Relaxed structures: amorphous SiO2/HfO2 with an oxide layer of 75% Ac and 25% Ta

Each slab has the added oxide between SiO2 below and HfO2 above. Learned potentials melted, quenched and relaxed it. DFT then relaxed only its middle, for up to 12 steps.

A slab (Ac6Hf24O110Si24Ta2), relaxed in r2SCAN:
166
Lattice="10.5 0 0 0 10.5 0 0 0 30" pbc="T T F"
O 7.251 0.693 5.33
O 4.544 0.043 5.414
O 0.292 7.362 5.361
O 9.718 9.804 5.446
O 1.915 9.595 5.486
O 3.735 7.748 5.556
O 5.562 2.706 5.804
O 0.119 4.393 5.779
Si 0.486 8.895 5.931
Si 3.477 9.357 5.936
Si 5.759 1.071 5.967
Si 8.717 0.44 6.062
O 9.642 1.796 6.061
O 4.323 5.068 6.061
Si 0.344 5.976 6.258
Si 3.5 6.407 6.517
Si 5.507 4.121 6.676
O 1.92 6.02 6.735
Si 10.071 3.192 6.773
O 6.832 5.11 6.808
O 9.479 6.137 7.187
O 8.721 3.647 7.538
O 8.28 10.356 7.534
O 5.866 0.78 7.564
O 0.529 8.757 7.565
O 3.595 9.379 7.565
Si 8.234 5.179 7.675
O 4.152 6.838 7.944
O 0.654 3.058 7.989
O 6.113 8.684 7.95
O 5.189 3.599 8.184
Si 6.819 10.139 8.217
Si 4.563 8.34 8.369
O 0.574 0.648 8.561
Si 0.458 9.596 8.937
O 7.918 5.606 9.169
Si 0.607 2.111 9.272
Si 5.463 3.302 9.729
O 6.997 2.788 9.84
O 6.933 10.415 9.825
O 1.396 8.638 9.934
O 4.253 8.662 9.909
O 9.647 9.245 9.917
O 9.715 2.387 10.006
O 4.369 2.254 10.31
O 1.744 2.242 10.389
O 5.351 4.654 10.611
Si 8.533 5.811 10.643
O 9.979 6.59 10.585
Si 8.335 2.79 10.727
Si 0.039 8.115 10.762
O 3.521 6.486 11.135
Si 3.104 2.411 11.338
O 8.611 4.306 11.306
O 7.502 6.809 11.337
Si 7.085 0.223 11.439
Si 3.952 8.032 11.366
O 8.206 1.47 11.7
Si 4.244 5.156 11.684
O 3.154 3.97 11.865
O 5.373 8.209 12.113
O 7.742 9.348 12.116
O 5.801 0.619 12.256
Si 6.943 7.953 12.32
O 0.262 8.428 12.322
O 2.868 8.697 12.361
O 2.911 1.431 12.575
Ac 0.283 0.944 13.006
O 4.977 5.556 13.05
Si 1.596 8.296 13.351
O 7.045 7.279 13.786
Si 6.127 5.922 14.128
O 1.636 6.907 14.105
O 1.343 9.616 14.282
Ac 4.705 0.504 14.366
O 7.057 4.68 14.411
O 0.462 2.653 14.537
O 9.108 0.598 14.652
O 3.964 8.994 15.354
O 5.357 6.383 15.498
Ac 1.307 5.057 15.727
Hf 9.493 2.16 15.888
O 6.317 9.514 15.862
O 9.624 4.161 16.309
Ac 8.618 9.262 16.348
O 3.483 1.169 16.52
Ta 5.24 8.055 16.499
O 7.526 2.121 16.648
O 3.373 3.894 16.605
Ac 1.937 9.397 16.694
Ac 7.249 4.644 16.754
O 0.071 7.36 16.856
O 10.403 0.862 17.088
O 7.163 7.3 17.135
O 3.395 7.399 17.152
Ta 3.601 2.55 17.788
O 5.474 3.23 18.15
O 1.667 2.939 18.379
O 5.309 8.402 18.475
O 8.174 10.483 18.469
Hf 6.991 1.722 18.632
O 1.787 5.596 18.614
O 1.901 0.318 18.741
O 5.259 0.695 18.692
O 8.672 5.53 18.746
Hf 10.493 6.744 18.74
O 8.969 2.638 18.822
O 5.312 5.852 18.862
Hf 0.271 1.624 18.975
Hf 3.467 6.947 19.089
Hf 7.066 7.059 19.206
O 1.465 8.106 19.204
O 9.048 8.061 19.28
O 3.603 3.217 19.875
O 6.987 3.19 20.203
Hf 1.82 4.259 20.184
Hf 5.304 4.305 20.189
Hf 5.228 9.854 20.158
Hf 8.859 4.153 20.268
Hf 1.998 9.7 20.346
Hf 8.537 9.728 20.279
O 3.657 8.459 20.38
O 0.202 3.065 20.532
O 6.87 8.529 20.519
O 10.471 0.175 20.564
O 0.036 5.641 20.648
O 7.008 0.553 20.71
O 3.46 5.623 20.727
O 3.558 0.421 20.822
O 7.064 5.678 20.757
O 1.773 4.505 22.383
O 5.273 4.503 22.381
O 8.77 4.505 22.384
O 1.775 9.755 22.38
O 5.271 9.752 22.382
O 8.77 9.755 22.379
O 1.773 1.782 22.576
O 5.272 1.779 22.577
O 8.772 1.781 22.575
O 1.771 7.03 22.575
O 5.272 7.027 22.576
O 8.771 7.029 22.576
Hf 0.022 0.667 22.863
Hf 3.522 0.664 22.867
Hf 7.021 0.664 22.866
Hf 0.021 5.915 22.867
Hf 3.521 5.914 22.865
Hf 7.021 5.914 22.867
Hf 5.273 3.249 23.965
Hf 8.772 3.25 23.967
Hf 1.773 3.25 23.967
Hf 1.773 8.5 23.963
Hf 5.272 8.498 23.965
Hf 8.772 8.5 23.963
O 0.022 4.543 24.34
O 3.523 4.541 24.338
O 7.02 4.541 24.339
O 0.021 9.793 24.333
O 3.521 9.791 24.339
O 7.022 9.791 24.338
O 0.022 2.102 24.391
O 3.522 2.1 24.394
O 7.023 2.1 24.393
O 3.521 7.35 24.39
O 0.022 7.353 24.391
O 7.022 7.35 24.392

A slab (Ac6Hf24O110Si24Ta2), relaxed in r2SCAN:
166
Lattice="10.5 0 0 0 10.5 0 0 0 30" pbc="T T F"
O 6.674 5.241 5.29
O 9.338 4.465 5.431
O 5.724 2.921 5.534
O 8.583 6.984 5.52
O 5.652 0.36 5.664
O 3.814 4.537 5.745
O 0.932 2.723 5.807
O 0.122 8.522 5.762
O 7.84 9.416 5.758
Si 8.158 5.497 5.92
O 5.369 8.294 5.91
O 1.144 0.239 6.005
Si 5.435 4.437 5.989
O 3.397 1.702 6.098
O 3.029 6.829 6.126
Si 9.041 8.372 6.176
Si 5.002 1.686 6.28
Si 6.322 9.556 6.324
Si 0.051 3.935 6.385
Si 1.845 1.586 6.507
O 1.177 5.092 6.607
Si 1.333 9.261 6.609
Si 2.759 5.348 6.708
Si 4.019 7.942 6.742
O 2.973 9.179 6.651
O 8.157 5.403 7.547
O 5.596 4.886 7.551
O 5.412 1.902 7.826
O 9.838 3.473 7.779
O 8.956 8.503 7.798
O 6.14 9.698 7.942
O 1.737 1.59 8.127
O 4.577 7.365 8.179
O 0.969 8.95 8.165
O 3.217 5.222 8.291
Si 8.679 4.283 8.598
Si 4.744 5.787 8.604
Si 9.995 9.21 8.81
O 9.903 0.354 8.86
O 7.448 3.324 9.056
Si 6.109 2.393 9.226
Si 0.779 1.123 9.328
O 4.176 10.125 9.547
Si 5.797 10.064 9.474
O 9.42 4.971 9.844
O 6.52 0.965 9.886
O 5.572 5.838 9.971
O 1.63 0.107 10.239
O 5.011 3.064 10.229
O 9.625 8.526 10.208
O 0.41 2.381 10.259
O 6.353 9.034 10.601
Si 3.009 9.867 10.64
O 2.661 8.269 10.723
O 1.08 6.26 10.875
Si 10.226 5.393 11.152
O 2.679 3.064 11.479
Si 1.099 2.826 11.648
Si 5.792 5.657 11.583
Si 4.274 3.347 11.681
Si 1.703 7.491 11.732
Si 9.496 8.036 11.726
O 9.265 6.445 11.939
O 4.377 4.95 12.018
O 0.213 4.149 12.07
O 6.966 4.718 12.108
O 3.448 10.327 12.08
Si 6.541 8.63 12.153
O 5.961 7.128 12.289
O 0.45 8.384 12.372
O 8.221 8.722 12.458
O 0.843 1.749 12.819
O 4.944 2.553 12.92
O 2.462 7.015 13.085
O 6.066 9.563 13.362
Ac 4.07 0.519 14.094
Ac 7.122 3.535 14.158
O 9.017 1.89 14.271
Ta 0.422 2.148 14.659
O 2.462 2.547 14.762
Ac 8.153 10.182 14.778
Ta 2.752 7.07 14.936
O 6.246 1.256 15.165
O 3.768 5.578 15.319
O 0.152 3.795 15.444
O 3.241 8.76 15.507
O 0.553 0.64 15.74
Hf 3.469 3.646 16.03
O 1.23 6.951 15.959
O 7.888 4.968 16.208
O 5.508 3.654 16.263
O 9.386 8.799 16.402
O 3.835 1.747 17.021
Hf 5.988 1.44 17.112
Ac 10.108 5.352 17.101
O 7.198 10.257 17.148
Ac 1.13 9.307 17.212
O 2.421 4.298 17.53
Hf 6.501 4.932 17.61
O 7.491 2.551 17.801
O 7.257 6.998 17.943
Hf 8.254 8.716 18.057
O 4.782 5.983 18.304
O 9.917 7.466 18.707
O 5.107 0.46 18.805
O 9.666 0.043 18.896
O 4.842 3.364 18.898
O 10.015 3.447 18.872
O 1.854 0.604 19.137
Hf 3.474 1.692 19.07
Hf 8.807 1.868 19.163
Hf 3.358 4.921 19.222
O 7.093 4.681 19.577
O 1.578 5.66 19.842
O 7.254 9.23 19.832
O 1.548 8.7 19.943
O 2.413 3.194 20.065
Ac 6.111 7.057 20.223
O 7.261 1.786 20.475
Hf 0.324 7.197 20.456
Hf 0.52 10.355 20.507
Hf 5.946 3.414 20.599
Hf 0.56 3.794 20.55
Hf 5.925 10.488 20.582
O 10.099 1.858 20.944
O 4.598 1.745 21
O 4.595 5.093 20.986
O 9.867 5.365 21.093
O 9.784 8.853 21.136
O 4.757 8.951 21.053
O 0.593 0.074 22.696
O 5.842 0.066 22.692
O 0.587 3.583 22.693
O 5.836 3.569 22.687
O 0.595 7.089 22.704
O 5.843 7.064 22.695
O 3.312 0.073 22.888
O 8.562 0.073 22.892
O 3.307 3.572 22.88
O 8.559 3.579 22.887
O 3.313 7.075 22.891
O 8.565 7.077 22.899
Hf 4.423 1.823 23.169
Hf 9.672 1.828 23.173
Hf 4.427 5.322 23.17
Hf 9.677 5.327 23.183
Hf 4.428 8.823 23.175
Hf 9.681 8.828 23.187
Hf 1.839 0.076 24.281
Hf 7.088 0.071 24.28
Hf 1.839 3.576 24.276
Hf 7.085 3.572 24.275
Hf 1.845 7.077 24.286
Hf 7.09 7.07 24.283
O 0.539 1.835 24.647
O 5.788 1.823 24.645
O 5.792 5.315 24.648
O 2.982 1.827 24.698
O 8.23 1.824 24.698
O 0.546 5.332 24.656
O 2.989 5.322 24.698
O 8.235 5.32 24.707
O 0.544 8.835 24.667
O 2.988 8.828 24.704
O 5.793 8.819 24.653
O 8.235 8.824 24.709

A slab (Ac6Hf24O110Si24Ta2), relaxed in r2SCAN:
166
Lattice="10.5 0 0 0 10.5 0 0 0 30" pbc="T T F"
O 9.456 5.36 5.349
O 4.896 7.964 5.345
O 6.75 5.894 5.371
O 4.37 0.25 5.645
O 0.571 7.324 5.645
O 1.628 4.806 5.731
O 2.514 9.02 5.747
O 4.18 5.397 5.803
Si 5.356 6.507 5.964
O 6.089 2.103 6.112
O 3.513 2.834 6.09
Si 0.357 5.767 6.084
Si 4.083 9.208 6.069
O 0.042 10.028 6.099
Si 8.049 5.33 6.176
Si 1.043 8.726 6.306
Si 3.06 4.377 6.404
Si 4.574 1.642 6.463
O 7.927 3.803 6.684
O 8.487 1.21 6.881
Si 7.349 2.369 7.093
Si 9.803 0.37 7.303
O 8.207 6.273 7.496
O 5.62 6.753 7.547
O 4.476 9.098 7.65
O 0.142 5.611 7.705
O 1.114 8.47 7.898
O 0.369 1.413 8.008
O 2.906 4.525 8.027
O 4.504 1.344 8.068
O 9.441 9.755 8.432
Si 4.758 7.742 8.484
O 6.78 2.412 8.629
Si 9.351 6.058 8.61
O 3.315 7.041 8.65
Si 0.017 8.71 9.056
Si 5.539 1.657 9.271
Si 3.371 5.487 9.296
O 9.642 7.401 9.438
Si 0.612 1.709 9.634
O 8.732 5.005 9.63
O 5.522 8.204 9.831
O 6.187 0.312 9.902
O 0.135 3.205 9.948
O 4.841 5.392 9.907
O 2.13 1.334 10.138
O 0.828 9.003 10.398
O 4.889 2.514 10.471
O 2.308 5.176 10.552
O 10.22 0.771 10.72
Si 9.299 3.875 10.65
Si 5.538 9.578 10.748
O 3.963 10.001 10.934
O 8.168 2.84 10.961
Si 2.868 0.582 11.411
Ac 6.376 6.302 11.536
Si 0.353 9.999 11.57
O 9.728 4.795 11.933
O 6.509 9.29 11.948
Si 4.667 2.702 12.066
Si 2.462 4.754 12.119
O 1.725 10.374 12.322
Ac 8.057 0.985 12.367
O 3.972 4.142 12.362
O 3.532 1.6 12.467
O 9.813 9.427 12.619
O 1.351 3.788 12.806
O 5.918 2.326 12.992
O 2.367 6.088 13.077
O 4.794 7.152 13.071
Si 10.281 4.064 13.315
O 7.013 5.193 13.41
O 9.464 2.75 13.688
Si 3.59 6.758 13.985
Ac 0.255 7.658 14.178
O 10.111 5.252 14.473
O 7.351 10.386 14.507
O 2.716 7.899 14.734
Ac 5.436 1.338 15.185
O 4.075 5.772 15.273
Ac 7.722 5.053 15.379
O 8.188 7.838 15.387
O 3.273 2.757 15.518
Si 7.467 9.257 15.63
O 3.275 0.091 15.815
O 0.569 1.389 16.067
O 7.706 2.422 16.328
O 0.509 8.493 16.399
O 1.811 4.882 16.483
O 6.029 9.341 16.47
Ta 2.321 1.446 16.606
O 5.528 3.73 16.596
Ta 3.672 4.42 16.575
O 8.374 9.988 16.864
Ac 3.1 8.379 17.037
Hf 9.336 1.532 17.167
O 9.911 3.354 17.73
Hf 0.336 5.11 17.735
O 5.311 1.248 17.812
Hf 9.693 8.671 17.828
O 2.963 2.805 17.971
O 9.355 6.52 17.968
Hf 6.739 2.96 18.119
O 4.073 5.362 18.24
O 10.331 0.106 18.305
O 2.48 0.354 18.348
O 1.525 6.865 18.304
Hf 6.513 10.041 18.394
O 7.768 1.286 18.704
O 7.359 4.822 18.677
O 4.98 8.515 18.788
O 7.751 8.384 18.966
Hf 4.006 1.729 19.425
O 0.796 4.795 19.649
Hf 7.987 6.458 19.622
O 5.441 3.167 19.733
O 0.066 8.654 19.75
Hf 1.076 10.43 19.889
O 5.338 0.089 20.131
Hf 4.535 4.991 20.132
Hf 1.145 6.98 20.169
O 2.559 8.825 20.308
O 0.012 1.585 20.529
O 3.107 3.504 20.508
Hf 4.461 8.745 20.621
Hf 1.202 3.219 20.743
O 6.089 6.381 20.695
O 2.618 1.092 20.82
O 3.024 6.303 20.822
O 9.673 6.394 20.79
O 1.052 4.848 22.418
O 4.559 4.848 22.42
O 8.052 4.845 22.422
O 1.052 10.097 22.418
O 4.561 10.097 22.419
O 8.052 10.095 22.422
O 1.051 2.121 22.611
O 4.554 2.122 22.613
O 8.051 2.12 22.619
O 1.053 7.372 22.61
O 4.556 7.372 22.614
O 8.054 7.371 22.616
Hf 2.803 1.008 22.902
Hf 6.302 1.005 22.907
Hf 9.801 1.006 22.905
Hf 2.804 6.258 22.902
Hf 6.304 6.255 22.906
Hf 9.802 6.257 22.904
Hf 1.053 3.592 24
Hf 4.553 3.592 24.002
Hf 8.052 3.591 24.005
Hf 1.055 8.842 24.001
Hf 4.557 8.842 24.003
Hf 8.055 8.841 24.005
O 2.801 2.444 24.426
O 6.3 2.441 24.433
O 9.803 2.443 24.43
O 2.802 4.884 24.372
O 6.303 4.882 24.379
O 9.801 4.884 24.376
O 2.804 7.694 24.427
O 6.305 7.691 24.432
O 9.806 7.693 24.428
O 2.804 10.134 24.371
O 6.304 10.132 24.381
O 9.803 10.134 24.377

A slab (Ac6Hf24O110Si24Ta2), relaxed in r2SCAN:
166
Lattice="10.5 0 0 0 10.5 0 0 0 30" pbc="T T F"
O 3.771 7.743 5.384
O 9.585 5.311 5.488
O 9.465 2.635 5.611
O 9.933 0.17 5.662
O 1.26 6.575 5.661
O 5.697 9.625 5.665
O 1.648 9.165 5.762
O 7.476 1.032 6.025
O 9.752 8.157 6.041
Si 2.315 7.725 6.08
Si 10.224 6.617 6.226
O 6.062 6.858 6.155
Si 5.131 8.196 6.171
Si 9.016 1.282 6.378
O 4.958 1.707 6.361
Si 9.757 3.975 6.416
Si 0.182 9.459 6.378
Si 6.038 0.501 6.488
O 5.662 4.224 6.73
O 0.708 3.971 7.133
Si 4.71 3.021 7.299
O 3.136 3.356 7.327
Si 5.891 5.716 7.329
O 8.655 4.036 7.604
O 2.402 7.455 7.691
O 4.741 8.423 7.742
O 9.818 6.382 7.797
O 6.136 0.165 8.047
O 9.345 1.273 7.999
O 0.458 9.829 7.954
Si 1.774 3.389 8.198
O 4.539 5.926 8.221
O 7.151 5.95 8.318
Si 8.667 5.42 8.438
Si 3.788 7.325 8.497
O 1.317 1.88 8.629
Si 0.189 0.711 8.788
O 5.104 2.772 8.844
O 1.56 4.353 9.525
Si 6.117 10.403 9.727
O 9.43 5.259 9.918
O 3.481 7.316 10.038
O 7.484 9.546 10.142
O 10.367 0.637 10.314
Si 5.812 2.791 10.269
O 6.913 3.884 10.447
O 4.655 9.828 10.443
O 6.358 1.293 10.498
Si 0.455 5.033 10.534
O 1.187 6.424 11.117
O 4.491 3.03 11.238
Si 2.778 6.844 11.396
O 2.084 10.393 11.516
O 8.678 7.632 11.61
Si 8.283 9.18 11.562
Si 0.52 0.347 11.753
O 0.104 4.113 11.824
Si 3.607 9.75 11.768
Ac 7.4 5.54 12.066
O 3.471 5.664 12.201
O 9.824 9.789 12.211
O 3.058 8.218 12.263
O 0.521 1.653 12.694
O 7.205 9.63 12.685
Ta 4.017 3.754 12.873
O 4.357 10.333 13.048
Si 0.602 3.237 13.135
O 6.209 7.311 13.193
O 2.119 3.73 13.453
O 5.484 4.623 13.519
Ac 10.232 7.397 13.748
O 4.184 2.226 13.879
Si 6.886 8.574 13.927
O 8.728 5.671 13.972
Si 4.865 0.819 14.312
O 6.449 0.982 14.448
O 10.31 3.466 14.493
Ac 4.328 6.74 14.706
O 8.326 8.575 14.678
O 5.815 8.833 15.137
O 1.77 6.43 15.193
O 0.62 9.071 15.507
O 4.072 0.402 15.654
Ac 8.356 0.384 15.701
O 3.975 4.558 16.03
Ac 8.46 4.571 16.102
Ac 1.625 3.923 16.329
O 6.235 5.953 16.439
Ta 1.387 7.793 16.537
O 3.279 8.219 16.462
O 6.402 3.335 16.669
O 10.145 6.713 16.692
O 9.947 2.043 16.809
Si 5.39 4.567 16.843
Hf 4.896 9.544 16.87
O 6.565 0.224 17.299
O 0.9 5.167 18.314
O 5.111 5.002 18.402
O 5.298 8.111 18.4
O 8.291 5.402 18.488
O 1.119 8.014 18.475
O 4.006 10.287 18.496
O 1.57 2.717 18.566
O 8.232 2.766 18.698
O 8.212 7.89 18.687
Hf 10.109 1.683 18.751
Hf 6.549 6.58 18.845
Hf 9.986 6.659 18.812
Hf 6.611 1.521 18.894
O 4.731 2.357 18.885
O 8.759 0.23 19.081
O 1.068 0.256 19.151
Hf 2.932 1.303 19.309
Hf 1.351 4.225 20.125
O 6.375 10.433 20.143
Hf 4.735 4.03 20.202
Hf 8.282 4.128 20.222
O 3.08 5.125 20.221
Hf 1.474 9.091 20.24
Hf 4.704 9.144 20.167
Hf 8.114 9.202 20.186
O 6.531 5.259 20.412
O 10.029 5.36 20.428
O 10.096 2.743 20.551
O 3.077 7.929 20.624
O 6.477 7.903 20.648
O 10.049 8.216 20.571
O 2.998 2.696 20.744
O 6.608 2.708 20.675
O 3.065 10.44 20.751
O 1.289 3.864 22.319
O 4.795 3.863 22.312
O 8.293 3.865 22.315
O 1.294 9.115 22.329
O 4.796 9.116 22.329
O 8.297 9.118 22.33
O 1.293 1.337 22.516
O 4.794 1.336 22.515
O 8.294 1.337 22.523
O 1.295 6.589 22.516
O 4.795 6.59 22.512
O 8.294 6.592 22.517
Hf 3.044 2.454 22.799
Hf 6.544 2.452 22.8
Hf 10.043 2.455 22.804
Hf 3.045 7.706 22.809
Hf 6.544 7.707 22.809
Hf 10.045 7.708 22.811
Hf 1.294 5.118 23.903
Hf 4.794 5.116 23.897
Hf 8.292 5.116 23.901
Hf 1.294 10.371 23.911
Hf 4.793 10.371 23.912
Hf 8.294 10.369 23.915
O 3.044 1.021 24.333
O 6.54 1.018 24.336
O 10.045 1.02 24.337
O 3.045 3.825 24.268
O 6.543 3.823 24.27
O 10.04 3.824 24.276
O 3.046 6.265 24.33
O 6.542 6.264 24.33
O 10.044 6.265 24.331
O 3.044 9.077 24.283
O 6.545 9.075 24.285
O 10.047 9.077 24.286

A slab (Ac6Hf24O110Si24Ta2), relaxed in r2SCAN:
166
Lattice="10.5 0 0 0 10.5 0 0 0 30" pbc="T T F"
O 0.125 0.099 5.287
O 0.422 7.996 5.345
O 2.744 9.601 5.494
O 8.546 9.056 5.591
O 8.246 1.367 5.711
Si 1.164 9.407 5.753
O 7.656 3.997 5.896
O 8.871 6.288 5.854
Si 9.131 0.048 5.994
Si 9.46 7.758 6.074
O 4.395 0.877 6.444
O 6.388 6.367 6.431
O 4.925 8.612 6.509
Si 7.702 5.45 6.63
Si 7.792 2.586 6.701
Si 3.871 9.848 6.679
O 3.899 6.18 7.151
Si 5.206 7.167 7.192
O 3.931 3.467 7.255
O 6.352 2.299 7.355
O 1.158 9.436 7.364
Si 4.771 2.083 7.487
O 9.299 10.493 7.623
O 9.624 7.905 7.71
O 8.867 2.793 7.912
Si 3.706 4.853 8.087
O 7.91 5.144 8.236
Si 10.282 9.322 8.171
O 3.472 9.816 8.267
O 2.251 5.004 8.786
O 5.641 7.363 8.757
O 4.45 1.598 9
Si 8.786 3.986 9.023
O 10.288 4.458 9.314
Si 3.188 0.479 9.364
O 4.608 5.11 9.436
O 1.977 1.425 9.597
O 10.371 9.486 9.78
Si 1.177 4.948 9.906
Si 5.421 6.411 10.026
O 8.229 3.548 10.48
O 0.981 6.431 10.518
O 9.749 1.542 10.586
O 6.659 5.647 10.706
O 3.352 10.122 10.842
Si 10.196 0.046 10.995
O 1.827 4.045 11.124
O 4.929 7.413 11.241
Si 9.081 2.654 11.548
O 5.921 3.036 11.459
Si 6.393 4.49 11.833
O 1.042 0.188 11.86
Ac 3.761 2.26 11.934
Si 0.688 6.891 12.027
Si 2.302 9.711 12.077
O 9.079 10.026 12.085
O 9.58 6.963 12.213
O 10.112 3.63 12.325
O 1.622 8.194 12.29
Si 1.123 4.091 12.616
Si 5.642 8.021 12.577
O 5.548 9.646 12.607
O 8.288 1.917 12.747
O 5.001 4.949 12.704
O 7.656 4.902 12.832
O 7.202 7.565 12.787
O 1.097 5.676 13.065
Si 8.313 6.4 13.064
Si 8.72 0.468 13.383
O 2.989 10.108 13.455
O 2.019 3.264 13.613
O 5.143 1.551 13.911
Si 5.713 0.067 13.953
O 4.986 7.55 13.976
O 7.362 10.437 14.143
O 9.862 0.497 14.489
Ta 4.704 5.498 14.488
O 8.721 6.357 14.635
O 3.078 6.309 14.861
O 4.171 3.994 15.434
O 6.323 5.737 15.421
Ac 2.976 8.681 15.431
O 5.233 9.96 15.419
O 9.669 3.999 15.925
Ac 7.293 8.435 15.881
Ac 1.516 4.895 16.015
Ta 8.076 4.976 16.108
Ac 4.755 1.978 16.485
Ac 10.401 1.337 16.625
O 7.128 3.502 16.863
O 2.159 10.445 16.888
O 8.248 10.248 17.035
O 2.036 2.854 17.145
O 8.148 6.511 17.15
O 1.839 7.089 17.123
O 6.428 8.488 18.517
O 6.352 1.462 18.636
O 8.928 1.716 18.741
O 1.049 4.936 18.692
O 3.693 8.507 18.664
O 3.729 1.564 18.769
O 3.515 5.005 18.833
O 6.289 5.073 18.838
Hf 2.525 10.263 18.833
O 8.804 4.878 18.861
O 8.861 8.405 18.938
Hf 7.686 10.223 18.936
Hf 7.438 3.296 19.013
Hf 2.254 6.789 19.018
Hf 2.264 3.262 19.126
O 1.099 1.2 19.211
Hf 7.551 6.716 19.164
O 1.202 8.892 19.402
Hf 5.029 1.462 20.34
Hf 4.897 5.044 20.322
Hf 10.195 4.966 20.297
Hf 4.979 8.521 20.256
Hf 10.062 1.669 20.403
Hf 10.124 8.358 20.416
O 6.067 3.231 20.512
O 0.796 6.678 20.474
O 6.176 10.21 20.474
O 0.817 3.288 20.599
O 6.084 6.841 20.58
O 3.588 10.27 20.741
O 9.083 10.299 20.697
O 3.574 3.238 20.793
O 8.752 3.244 20.819
O 8.802 6.67 20.824
O 3.575 6.812 20.757
O 4.729 1.506 22.462
O 9.981 1.507 22.474
O 4.729 5.013 22.467
O 9.98 5.009 22.475
O 4.728 8.505 22.464
O 9.981 8.504 22.474
O 2.202 1.506 22.66
O 7.453 1.507 22.663
O 2.199 5.009 22.654
O 7.454 5.007 22.664
O 2.198 8.503 22.66
O 7.453 8.507 22.666
Hf 3.318 3.258 22.942
Hf 3.319 6.757 22.946
Hf 3.316 10.255 22.944
Hf 8.571 3.257 22.954
Hf 8.571 6.759 22.958
Hf 8.569 10.257 22.956
Hf 5.979 1.506 24.048
Hf 0.736 1.505 24.055
Hf 0.737 5.006 24.055
Hf 5.983 5.007 24.051
Hf 0.734 8.504 24.058
Hf 5.978 8.506 24.052
O 4.686 3.258 24.416
O 9.94 3.257 24.428
O 4.684 6.765 24.425
O 9.938 6.762 24.434
O 4.685 10.258 24.417
O 9.942 10.258 24.427
O 1.883 3.259 24.471
O 7.127 3.257 24.475
O 1.883 6.752 24.478
O 7.126 6.755 24.48
O 1.884 10.253 24.477
O 7.127 10.257 24.48
